Relaxed surfaces of Cu8Pt (P-3m1)

Miller indices refer to the conventional cell with roughly a = 5.1 Å, c = 18.8 Å. A slab's termination, or an adsorbate's site, needn't be the most stable one. Unless it was free, the lattice is the bulk crystal's, which may come from another functional.

A (0001) slab (32 Cu and 4 Pt atoms), relaxed in r2SCAN with the first 20 atoms held:
36
Lattice="5.1367 0 0 -2.5684 4.4485 0 0 0 31.0091" pbc="T T F"
Cu 1.282 0.74 5.921
Cu 3.854 0.74 5.921
Cu 0 2.966 5.917
Cu 2.568 2.968 5.921
Cu 0 1.498 7.921
Cu -1.271 3.7 7.921
Cu 1.271 3.7 7.921
Cu 2.568 1.483 7.954
Pt 0 0 10.018
Cu -1.281 2.226 10.034
Cu 1.281 2.226 10.034
Cu 0 4.445 10.034
Cu 1.283 0.741 12.128
Cu 3.854 0.741 12.128
Cu 0 2.966 12.136
Cu 2.568 2.967 12.128
Cu 0 1.482 14.232
Pt 2.568 1.483 14.23
Cu -1.285 3.707 14.232
Cu 1.285 3.707 14.232
Cu 0 0 16.333
Cu 2.568 0 16.333
Cu -1.284 2.224 16.333
Cu 1.284 2.224 16.333
Cu 1.284 0.741 18.435
Cu 3.853 0.741 18.435
Pt 0 2.966 18.437
Cu 2.568 2.966 18.435
Cu 0 1.488 20.535
Cu 2.568 1.483 20.524
Cu -1.28 3.705 20.535
Cu 1.28 3.705 20.535
Pt 0 0 22.606
Cu 2.568 0 22.606
Cu -1.284 2.224 22.606
Cu 1.284 2.224 22.606

A (0001) slab with H added as an adsorbate (96 Cu, 1 H and 12 Pt atoms), relaxed in r2SCAN with the first 60 atoms held:
109
Lattice="0 8.897 0 -7.7051 4.4485 0 0 0 31.0091" pbc="T T F"
Cu -1.282 0.74 5.921
Cu -5.137 2.966 5.917
Cu -2.568 2.968 5.921
Cu 0 2.966 5.917
Cu -6.423 5.189 5.921
Cu -3.851 5.189 5.921
Cu -1.286 5.189 5.921
Cu -5.137 7.416 5.921
Cu -2.568 7.414 5.917
Cu 0 7.416 5.921
Cu -6.419 9.637 5.921
Cu -3.854 9.637 5.921
Cu 0 1.498 7.921
Cu -6.408 3.7 7.921
Cu -3.865 3.7 7.921
Cu -1.271 3.7 7.921
Cu -2.568 5.946 7.921
Cu -6.434 8.148 7.921
Cu -3.84 8.148 7.921
Cu -1.297 8.148 7.921
Cu -5.137 10.395 7.921
Cu -2.568 1.483 7.954
Cu -5.137 5.931 7.954
Cu 0 5.931 7.954
Pt 0 0 10.018
Cu -3.855 2.226 10.034
Cu -1.281 2.226 10.034
Cu -5.137 4.445 10.034
Pt -2.568 4.449 10.018
Cu 0 4.445 10.034
Cu -6.424 6.674 10.034
Cu -3.85 6.674 10.034
Cu -1.287 6.674 10.034
Pt -5.137 8.897 10.018
Cu -2.568 8.894 10.034
Cu -6.418 11.123 10.034
Cu -1.283 0.741 12.128
Cu -5.137 2.966 12.136
Cu -2.568 2.967 12.128
Cu 0 2.966 12.136
Cu -6.422 5.189 12.128
Cu -3.851 5.189 12.128
Cu -1.285 5.189 12.128
Cu -5.137 7.416 12.128
Cu -2.568 7.414 12.136
Cu 0 7.416 12.128
Cu -6.42 9.638 12.128
Cu -3.854 9.638 12.128
Pt -2.568 1.483 14.23
Cu 0 1.482 14.232
Cu -6.421 3.707 14.232
Cu -3.852 3.707 14.232
Cu -1.285 3.707 14.232
Pt -5.137 5.931 14.23
Cu -2.568 5.931 14.232
Pt 0 5.931 14.23
Cu -6.42 8.156 14.232
Cu -3.853 8.156 14.232
Cu -1.284 8.156 14.232
Cu -5.137 10.379 14.232
Cu -1.285 2.224 16.333
Cu -5.139 4.449 16.329
Cu -2.572 4.447 16.331
Cu -0.003 4.447 16.333
Cu -6.424 6.671 16.333
Cu -3.857 6.672 16.33
Cu -1.285 6.67 16.329
Cu -5.141 8.894 16.331
Cu -2.57 8.895 16.33
Cu -0.003 8.895 16.331
Cu -6.423 11.118 16.33
Cu -3.855 11.121 16.33
Cu -2.574 2.964 18.43
Pt -0.003 2.964 18.439
Cu -6.426 5.186 18.433
Cu -3.86 5.189 18.43
Cu -1.29 5.187 18.433
Cu -5.142 7.41 18.436
Pt -2.573 7.41 18.43
Cu -0.005 7.408 18.43
Cu -6.427 9.636 18.436
Cu -3.859 9.634 18.424
Cu -1.289 9.635 18.43
Pt -5.143 11.861 18.43
Cu -0.004 1.489 20.538
Cu -3.868 3.705 20.519
Cu -1.281 3.701 20.538
Cu -5.152 5.932 20.533
Cu -2.579 5.932 20.528
Cu -0.007 5.918 20.533
Cu -1.293 8.143 20.519
Cu -6.423 8.154 20.533
Cu -3.855 8.157 20.531
Cu -5.137 10.377 20.531
Cu -2.581 10.372 20.513
Cu -6.425 12.594 20.528
Cu -1.319 2.204 22.598
Cu -5.155 4.436 22.599
Pt -2.593 4.437 22.584
Cu -3.862 6.659 22.602
Cu -1.304 6.663 22.599
Pt -5.151 8.889 22.647
Cu -2.588 8.889 22.578
Pt -0.022 8.882 22.584
Cu -6.438 11.12 22.602
Cu -3.869 11.108 22.578
Cu -0.037 4.437 22.654
Cu -6.45 6.646 22.654
H -6.35 8.196 23.639

A (0001) slab with H added as an adsorbate (96 Cu, 1 H and 12 Pt atoms), relaxed in r2SCAN with the first 60 atoms held:
109
Lattice="0 8.897 0 -7.7051 4.4485 0 0 0 31.0091" pbc="T T F"
Cu -1.282 0.74 5.921
Cu -5.137 2.966 5.917
Cu -2.568 2.968 5.921
Cu 0 2.966 5.917
Cu -6.423 5.189 5.921
Cu -3.851 5.189 5.921
Cu -1.286 5.189 5.921
Cu -5.137 7.416 5.921
Cu -2.568 7.414 5.917
Cu 0 7.416 5.921
Cu -6.419 9.637 5.921
Cu -3.854 9.637 5.921
Cu 0 1.498 7.921
Cu -6.408 3.7 7.921
Cu -3.865 3.7 7.921
Cu -1.271 3.7 7.921
Cu -2.568 5.946 7.921
Cu -6.434 8.148 7.921
Cu -3.84 8.148 7.921
Cu -1.297 8.148 7.921
Cu -5.137 10.395 7.921
Cu -2.568 1.483 7.954
Cu -5.137 5.931 7.954
Cu 0 5.931 7.954
Pt 0 0 10.018
Cu -3.855 2.226 10.034
Cu -1.281 2.226 10.034
Cu -5.137 4.445 10.034
Pt -2.568 4.449 10.018
Cu 0 4.445 10.034
Cu -6.424 6.674 10.034
Cu -3.85 6.674 10.034
Cu -1.287 6.674 10.034
Pt -5.137 8.897 10.018
Cu -2.568 8.894 10.034
Cu -6.418 11.123 10.034
Cu -1.283 0.741 12.128
Cu -5.137 2.966 12.136
Cu -2.568 2.967 12.128
Cu 0 2.966 12.136
Cu -6.422 5.189 12.128
Cu -3.851 5.189 12.128
Cu -1.285 5.189 12.128
Cu -5.137 7.416 12.128
Cu -2.568 7.414 12.136
Cu 0 7.416 12.128
Cu -6.42 9.638 12.128
Cu -3.854 9.638 12.128
Pt -2.568 1.483 14.23
Cu 0 1.482 14.232
Cu -6.421 3.707 14.232
Cu -3.852 3.707 14.232
Cu -1.285 3.707 14.232
Pt -5.137 5.931 14.23
Cu -2.568 5.931 14.232
Pt 0 5.931 14.23
Cu -6.42 8.156 14.232
Cu -3.853 8.156 14.232
Cu -1.284 8.156 14.232
Cu -5.137 10.379 14.232
Cu -1.289 2.224 16.331
Cu -5.143 4.446 16.33
Cu -2.574 4.447 16.327
Cu -0.005 4.445 16.331
Cu -6.426 6.668 16.33
Cu -3.858 6.67 16.327
Cu -1.288 6.671 16.33
Cu -5.141 8.893 16.327
Cu -2.572 8.895 16.33
Cu -0.004 8.895 16.33
Cu -6.423 11.117 16.331
Cu -3.858 11.119 16.331
Cu -2.577 2.962 18.431
Pt -0.005 2.959 18.433
Cu -6.429 5.186 18.438
Cu -3.86 5.186 18.425
Cu -1.293 5.185 18.427
Cu -5.144 7.409 18.425
Pt -2.575 7.41 18.429
Cu -0.008 7.41 18.428
Cu -6.429 9.633 18.431
Cu -3.861 9.634 18.427
Cu -1.292 9.633 18.428
Pt -5.145 11.861 18.433
Cu -0.018 1.472 20.532
Cu -3.883 3.703 20.54
Cu -1.291 3.692 20.524
Cu -5.15 5.924 20.521
Cu -2.589 5.922 20.517
Cu -0.014 5.924 20.515
Cu -6.44 8.131 20.54
Cu -3.871 8.142 20.517
Cu -1.303 8.145 20.538
Cu -5.153 10.382 20.524
Cu -2.582 10.371 20.515
Cu -6.44 12.594 20.532
Cu -1.309 2.221 22.595
Pt -2.579 4.445 22.586
Cu -0.014 4.441 22.597
Cu -3.851 6.674 22.592
Cu -1.299 6.666 22.574
Pt -5.145 8.889 22.586
Cu -2.582 8.888 22.574
Cu -6.436 11.101 22.595
Cu -3.866 11.112 22.597
Cu -5.134 4.442 22.654
Cu -6.425 6.679 22.654
Pt -0.022 8.884 22.65
H -6.541 5.121 23.65

A (0001) slab with H added as an adsorbate (96 Cu, 1 H and 12 Pt atoms), relaxed in r2SCAN with the first 60 atoms held:
109
Lattice="0 8.897 0 -7.7051 4.4485 0 0 0 31.0091" pbc="T T F"
Cu -1.282 0.74 5.921
Cu -5.137 2.966 5.917
Cu -2.568 2.968 5.921
Cu 0 2.966 5.917
Cu -6.423 5.189 5.921
Cu -3.851 5.189 5.921
Cu -1.286 5.189 5.921
Cu -5.137 7.416 5.921
Cu -2.568 7.414 5.917
Cu 0 7.416 5.921
Cu -6.419 9.637 5.921
Cu -3.854 9.637 5.921
Cu 0 1.498 7.921
Cu -6.408 3.7 7.921
Cu -3.865 3.7 7.921
Cu -1.271 3.7 7.921
Cu -2.568 5.946 7.921
Cu -6.434 8.148 7.921
Cu -3.84 8.148 7.921
Cu -1.297 8.148 7.921
Cu -5.137 10.395 7.921
Cu -2.568 1.483 7.954
Cu -5.137 5.931 7.954
Cu 0 5.931 7.954
Pt 0 0 10.018
Cu -3.855 2.226 10.034
Cu -1.281 2.226 10.034
Cu -5.137 4.445 10.034
Pt -2.568 4.449 10.018
Cu 0 4.445 10.034
Cu -6.424 6.674 10.034
Cu -3.85 6.674 10.034
Cu -1.287 6.674 10.034
Pt -5.137 8.897 10.018
Cu -2.568 8.894 10.034
Cu -6.418 11.123 10.034
Cu -1.283 0.741 12.128
Cu -5.137 2.966 12.136
Cu -2.568 2.967 12.128
Cu 0 2.966 12.136
Cu -6.422 5.189 12.128
Cu -3.851 5.189 12.128
Cu -1.285 5.189 12.128
Cu -5.137 7.416 12.128
Cu -2.568 7.414 12.136
Cu 0 7.416 12.128
Cu -6.42 9.638 12.128
Cu -3.854 9.638 12.128
Pt -2.568 1.483 14.23
Cu 0 1.482 14.232
Cu -6.421 3.707 14.232
Cu -3.852 3.707 14.232
Cu -1.285 3.707 14.232
Pt -5.137 5.931 14.23
Cu -2.568 5.931 14.232
Pt 0 5.931 14.23
Cu -6.42 8.156 14.232
Cu -3.853 8.156 14.232
Cu -1.284 8.156 14.232
Cu -5.137 10.379 14.232
Cu 0 0 16.332
Cu -3.849 2.222 16.33
Cu -1.284 2.226 16.336
Cu -5.135 4.447 16.336
Cu -2.568 4.449 16.336
Cu 0 4.453 16.33
Cu -6.421 6.675 16.336
Cu -3.856 6.671 16.33
Cu -1.286 6.672 16.336
Cu -5.137 8.897 16.336
Cu -2.57 8.896 16.336
Cu -6.419 11.121 16.336
Cu -1.286 0.742 18.432
Pt -5.132 2.963 18.439
Cu -2.569 2.966 18.443
Pt 0 2.971 18.439
Cu -6.419 5.191 18.432
Cu -3.852 5.19 18.443
Cu -1.284 5.189 18.443
Cu -5.136 7.414 18.443
Pt -2.573 7.411 18.439
Cu 0 7.412 18.432
Cu -6.421 9.638 18.443
Cu -3.853 9.639 18.443
Cu -2.559 1.478 20.539
Cu 0 1.468 20.533
Cu -6.434 3.715 20.533
Cu -3.862 3.704 20.545
Cu -1.276 3.701 20.545
Cu -5.146 5.926 20.539
Cu -2.567 5.941 20.545
Cu 0 5.942 20.539
Cu -6.429 8.149 20.545
Cu -3.843 8.152 20.545
Cu -1.271 8.163 20.533
Cu -5.138 10.39 20.545
Cu -3.851 2.224 22.616
Cu -1.282 2.22 22.627
Cu -5.142 4.449 22.627
Pt -2.568 4.449 22.606
Cu 0 4.45 22.616
Cu -6.423 6.668 22.627
Cu -3.854 6.672 22.616
Cu -1.281 6.677 22.627
Pt -5.137 8.897 22.606
Cu -2.563 8.898 22.627
Cu -6.424 11.125 22.627
Pt 0 0 22.69
H 0 0 24.275

A (0001) slab with S added as an adsorbate (96 Cu, 12 Pt and 1 S atoms), relaxed in r2SCAN with the first 60 atoms held:
109
Lattice="0 8.897 0 -7.7051 4.4485 0 0 0 31.0091" pbc="T T F"
Pt 0 0 5.904
Cu -3.852 2.224 5.903
Cu -1.284 2.224 5.903
Cu -5.137 4.449 5.903
Pt -2.568 4.449 5.904
Cu 0 4.449 5.903
Cu -6.421 6.673 5.903
Cu -3.853 6.673 5.903
Cu -1.284 6.673 5.903
Pt -5.137 8.897 5.904
Cu -2.568 8.897 5.903
Cu -6.421 11.121 5.903
Cu -2.568 1.483 7.985
Cu 0 1.488 7.974
Cu -6.417 3.705 7.974
Cu -3.857 3.705 7.974
Cu -1.28 3.705 7.974
Cu -5.137 5.931 7.985
Cu -2.568 5.936 7.974
Cu 0 5.931 7.985
Cu -6.425 8.153 7.974
Cu -3.848 8.153 7.974
Cu -1.288 8.153 7.974
Cu -5.137 10.385 7.974
Cu -1.284 0.741 10.074
Pt -5.137 2.966 10.072
Cu -2.568 2.966 10.074
Pt 0 2.966 10.072
Cu -6.421 5.19 10.074
Cu -3.852 5.19 10.074
Cu -1.285 5.19 10.074
Cu -5.137 7.415 10.074
Pt -2.568 7.414 10.072
Cu 0 7.415 10.074
Cu -6.42 9.638 10.074
Cu -3.853 9.638 10.074
Cu 0 0 12.176
Cu -3.853 2.224 12.176
Cu -1.284 2.224 12.176
Cu -5.137 4.449 12.176
Cu -2.568 4.449 12.176
Cu 0 4.449 12.176
Cu -6.421 6.673 12.176
Cu -3.853 6.673 12.176
Cu -1.284 6.673 12.176
Cu -5.137 8.897 12.176
Cu -2.568 8.897 12.176
Cu -6.421 11.121 12.176
Pt -2.568 1.483 14.279
Cu 0 1.482 14.277
Cu -6.421 3.707 14.277
Cu -3.852 3.707 14.277
Cu -1.285 3.707 14.277
Pt -5.137 5.931 14.279
Cu -2.568 5.931 14.277
Pt 0 5.931 14.279
Cu -6.42 8.156 14.277
Cu -3.853 8.156 14.277
Cu -1.284 8.156 14.277
Cu -5.137 10.379 14.277
Cu -1.283 0.741 16.377
Cu -5.135 2.965 16.376
Cu -2.567 2.967 16.381
Cu 0 2.967 16.376
Cu -6.422 5.189 16.377
Cu -3.852 5.188 16.381
Cu -1.286 5.19 16.381
Cu -5.138 7.415 16.381
Cu -2.57 7.413 16.376
Cu 0 7.416 16.377
Cu -6.419 9.639 16.381
Cu -3.853 9.637 16.381
Pt 0 0 18.477
Cu -3.85 2.223 18.478
Cu -1.281 2.224 18.47
Cu -5.138 4.446 18.47
Pt -2.568 4.449 18.487
Cu 0 4.451 18.478
Cu -6.424 6.673 18.47
Cu -3.855 6.671 18.478
Cu -1.286 6.675 18.47
Pt -5.137 8.897 18.487
Cu -2.567 8.894 18.47
Cu -6.419 11.124 18.47
Cu -2.559 1.477 20.565
Cu 0 1.482 20.596
Cu -6.422 3.707 20.596
Cu -3.883 3.709 20.57
Cu -1.271 3.68 20.57
Cu -5.146 5.926 20.565
Cu 0 5.942 20.565
Cu -2.552 5.957 20.57
Cu -6.435 8.129 20.57
Cu -3.822 8.157 20.57
Cu -1.284 8.156 20.596
Cu -5.153 10.405 20.57
Cu -5.123 2.958 22.578
Cu -2.591 2.989 22.567
Cu 0 2.982 22.578
Cu -3.821 5.198 22.567
Cu -1.293 5.159 22.567
Cu -5.114 7.437 22.567
Cu -2.582 7.406 22.578
Cu -6.412 9.607 22.567
Cu -3.884 9.646 22.567
Cu -1.377 0.795 22.652
Cu -6.328 5.244 22.652
Cu 0 7.307 22.652
S 0 0 24.182

A (0001) slab with S added as an adsorbate (96 Cu, 12 Pt and 1 S atoms), relaxed in r2SCAN with the first 60 atoms held:
109
Lattice="0 8.897 0 -7.7051 4.4485 0 0 0 31.0091" pbc="T T F"
Pt 0 0 5.904
Cu -3.852 2.224 5.903
Cu -1.284 2.224 5.903
Cu -5.137 4.449 5.903
Pt -2.568 4.449 5.904
Cu 0 4.449 5.903
Cu -6.421 6.673 5.903
Cu -3.853 6.673 5.903
Cu -1.284 6.673 5.903
Pt -5.137 8.897 5.904
Cu -2.568 8.897 5.903
Cu -6.421 11.121 5.903
Cu -2.568 1.483 7.985
Cu 0 1.488 7.974
Cu -6.417 3.705 7.974
Cu -3.857 3.705 7.974
Cu -1.28 3.705 7.974
Cu -5.137 5.931 7.985
Cu -2.568 5.936 7.974
Cu 0 5.931 7.985
Cu -6.425 8.153 7.974
Cu -3.848 8.153 7.974
Cu -1.288 8.153 7.974
Cu -5.137 10.385 7.974
Cu -1.284 0.741 10.074
Pt -5.137 2.966 10.072
Cu -2.568 2.966 10.074
Pt 0 2.966 10.072
Cu -6.421 5.19 10.074
Cu -3.852 5.19 10.074
Cu -1.285 5.19 10.074
Cu -5.137 7.415 10.074
Pt -2.568 7.414 10.072
Cu 0 7.415 10.074
Cu -6.42 9.638 10.074
Cu -3.853 9.638 10.074
Cu 0 0 12.176
Cu -3.853 2.224 12.176
Cu -1.284 2.224 12.176
Cu -5.137 4.449 12.176
Cu -2.568 4.449 12.176
Cu 0 4.449 12.176
Cu -6.421 6.673 12.176
Cu -3.853 6.673 12.176
Cu -1.284 6.673 12.176
Cu -5.137 8.897 12.176
Cu -2.568 8.897 12.176
Cu -6.421 11.121 12.176
Pt -2.568 1.483 14.279
Cu 0 1.482 14.277
Cu -6.421 3.707 14.277
Cu -3.852 3.707 14.277
Cu -1.285 3.707 14.277
Pt -5.137 5.931 14.279
Cu -2.568 5.931 14.277
Pt 0 5.931 14.279
Cu -6.42 8.156 14.277
Cu -3.853 8.156 14.277
Cu -1.284 8.156 14.277
Cu -5.137 10.379 14.277
Cu -1.281 0.74 16.383
Cu -5.137 2.966 16.379
Cu -2.567 2.966 16.377
Cu 0 2.967 16.374
Cu -6.421 5.191 16.383
Cu -3.854 5.189 16.382
Cu -1.284 5.19 16.376
Cu -5.137 7.414 16.376
Cu -2.57 7.414 16.374
Cu -0.001 7.414 16.383
Cu -6.421 9.641 16.382
Cu -3.852 9.637 16.377
Pt -0.001 0.001 18.486
Cu -3.852 2.224 18.47
Cu -1.281 2.228 18.472
Cu -5.14 4.446 18.479
Pt -2.569 4.447 18.478
Cu -0.003 4.451 18.475
Cu -6.424 6.68 18.472
Cu -3.856 6.674 18.475
Cu -1.292 6.672 18.472
Pt -5.136 8.899 18.478
Cu -2.57 8.892 18.472
Cu -6.421 11.125 18.479
Cu -2.557 1.477 20.544
Cu -6.407 3.699 20.604
Cu -3.879 3.688 20.586
Cu -1.275 3.701 20.561
Cu -7.69 5.945 20.589
Cu -5.155 5.933 20.563
Cu -2.586 5.94 20.577
Cu -0.01 5.947 20.563
Cu -1.288 8.136 20.589
Cu -6.437 8.167 20.577
Cu -3.842 8.151 20.561
Cu -5.133 10.413 20.586
Cu -1.307 0.755 22.578
Cu -2.559 2.961 22.564
Cu -0.014 3.005 22.567
Cu -3.852 5.197 22.583
Cu -1.321 5.175 22.564
Cu -2.609 7.406 22.567
Cu -5.142 7.453 22.564
Cu -6.427 9.634 22.583
Cu -3.844 9.633 22.564
Cu -5.099 2.944 22.67
Cu -6.427 5.289 22.661
Cu -0.089 7.37 22.661
S -6.483 3.743 24.229
